Relaxed surfaces of LaCuTh2As4 (I-42d)

Miller indices refer to the conventional cell with roughly a = 9.0 Å, c = 9.0 Å. A slab's termination, or an adsorbate's site, needn't be the most stable one. Unless it was free, the lattice is the bulk crystal's, which may come from another functional.

A (112) slab (24 As, 6 Cu, 6 La and 12 Th atoms), relaxed in r2SCAN with the first 20 atoms held:
48
Lattice="7.9422 0 0 0 13.2959 0 0 0 26.278" pbc="T T F"
As 7.577 4.035 11.183
As 3.606 5.937 11.183
As 2.341 1.619 11.457
As 6.312 8.353 11.457
Cu 0.809 0 12.501
La 4.78 3.324 12.501
La 0.809 6.648 12.501
Cu 4.78 9.972 12.501
As 6.459 0.711 13.049
As 2.488 9.261 13.049
Th 7.647 10.582 13.077
Th 3.676 12.686 13.077
Th 0.725 2.714 13.744
Th 4.696 7.258 13.744
As 2.745 4.943 14.317
As 6.716 5.029 14.317
As 5.199 10.683 14.821
As 1.228 12.585 14.821
As 3.935 1.705 15.095
As 7.906 8.267 15.095
As 0.773 1.82 7.926
As 4.744 8.152 7.926
Cu 7.077 3.255 8.822
Cu 3.106 6.716 8.822
La 2.995 0.236 8.967
La 6.966 9.736 8.967
As 4.784 2.741 9.215
As 0.813 7.231 9.215
Th 2.035 3.951 9.536
Th 6.006 6.021 9.536
Th 7.059 0.722 10.206
Th 3.088 9.25 10.206
As 1.032 11.595 10.424
As 5.003 11.672 10.424
Cu 2.41 3.247 16.069
Cu 6.381 6.725 16.069
La 2.482 9.99 16.147
La 6.453 13.278 16.147
As 0.038 2.619 16.658
As 4.009 7.353 16.658
Th 5.347 4.2 16.876
Th 1.376 5.772 16.876
Th 2.37 0.557 17.391
Th 6.341 9.415 17.391
As 0.401 11.53 17.788
As 4.372 11.738 17.788
As 2.985 3.52 18.381
As 6.956 6.452 18.381
